Relaxed structures: Fm-3m Al(110) on Cmcm ScGe(010)

4 cells of Al(110) on 3 of ScGe(010), with [001] along [100]; the film is strained by +0.8% and +0.2% in the plane and −0.2% along its normal. The learned potential PET-MAD placed the film on the substrate, for up to three pairs of terminations. DFT then relaxed up to 6 Å on each side of the interface, with the rest of the substrate held and the rest of the film rigid, and the same atoms of each slab alone.

The interface (Al36Ge18Sc18), relaxed in r2SCAN+rVV10:
72
Lattice="0 4.0087 0 -11.2747 0 0 0 0 40.32" pbc="T T F"
Sc -8.466 0.005 7.311
Sc -4.707 0.005 7.311
Sc -0.949 0.005 7.311
Ge -10.345 2.009 7.545
Ge -6.587 2.009 7.545
Ge -2.829 2.009 7.545
Ge -8.464 2.005 9.444
Ge -4.706 2.005 9.444
Ge -0.948 2.005 9.444
Sc -10.343 0 9.917
Sc -6.585 0 9.917
Sc -2.826 0 9.917
Sc -8.456 2.004 12.187
Sc -4.698 2.004 12.187
Sc -0.94 2.004 12.187
Ge -10.335 0 12.659
Ge -6.577 0 12.659
Ge -2.819 0 12.659
Ge -8.456 0 14.464
Ge -4.698 0 14.464
Ge -0.94 0 14.464
Sc -10.335 2.004 14.936
Sc -6.577 2.004 14.936
Sc -2.819 2.004 14.936
Sc -8.441 0 17.203
Sc -0.956 0 17.203
Sc -4.698 0 17.297
Ge -10.335 2.004 17.614
Ge -6.544 2.004 17.676
Ge -2.852 2.004 17.676
Ge -0.909 2.004 19.35
Ge -8.488 2.004 19.352
Ge -4.698 2.004 19.657
Sc -10.336 0 20.054
Sc -6.675 0 20.079
Sc -2.721 0 20.08
Al -8.871 2.004 21.871
Al -0.533 2.004 21.869
Al -6.075 2.004 22.096
Al -3.33 2.004 22.096
Al -10.34 0 23.178
Al -7.519 0 23.242
Al -1.885 0 23.242
Al -4.702 0 23.336
Al -8.946 2.004 24.699
Al -0.459 2.004 24.698
Al -6.135 2.004 24.837
Al -3.269 2.004 24.836
Al -10.34 0 26.175
Al -7.545 0 26.195
Al -4.702 0 26.214
Al -1.86 0 26.195
Al -8.931 2.004 27.69
Al -6.112 2.004 27.69
Al -3.293 2.004 27.69
Al -0.475 2.004 27.69
Al -10.34 4.007 29.124
Al -7.521 4.007 29.124
Al -4.702 4.007 29.124
Al -1.884 4.007 29.124
Al -8.93 2.003 30.488
Al -6.111 2.003 30.488
Al -3.293 2.003 30.488
Al -0.474 2.003 30.488
Al -10.341 4.008 31.953
Al -7.522 4.008 31.953
Al -4.704 4.008 31.953
Al -1.885 4.008 31.953
Al -8.931 2.001 33.257
Al -6.113 2.001 33.257
Al -3.294 2.001 33.257
Al -0.475 2.001 33.257

The strained slab of Fm-3m Al(110) alone (Al36), relaxed in r2SCAN+rVV10:
36
Lattice="0 4.0087 0 -11.2747 0 0 0 0 25.6" pbc="T T F"
Al -8.93 2.004 7.15
Al -6.111 2.004 7.15
Al -3.293 2.004 7.15
Al -0.474 2.004 7.15
Al -10.339 4.008 8.439
Al -7.521 4.008 8.439
Al -4.702 4.008 8.438
Al -1.883 4.008 8.439
Al -8.93 2.004 9.92
Al -6.111 2.004 9.92
Al -3.293 2.004 9.92
Al -0.474 2.004 9.92
Al -10.34 0 11.314
Al -7.521 0 11.314
Al -4.702 0 11.314
Al -1.884 0 11.314
Al -8.931 2.004 12.794
Al -6.112 2.004 12.794
Al -3.293 2.004 12.794
Al -0.475 2.004 12.794
Al -10.34 4.007 14.227
Al -7.521 4.007 14.227
Al -4.702 4.007 14.227
Al -1.884 4.007 14.227
Al -8.93 2.003 15.591
Al -6.112 2.003 15.591
Al -3.293 2.003 15.591
Al -0.474 2.003 15.591
Al -10.341 4.008 17.056
Al -7.522 4.008 17.056
Al -4.704 4.008 17.056
Al -1.885 4.008 17.056
Al -8.931 2.001 18.361
Al -6.113 2.001 18.361
Al -3.294 2.001 18.361
Al -0.475 2.001 18.361
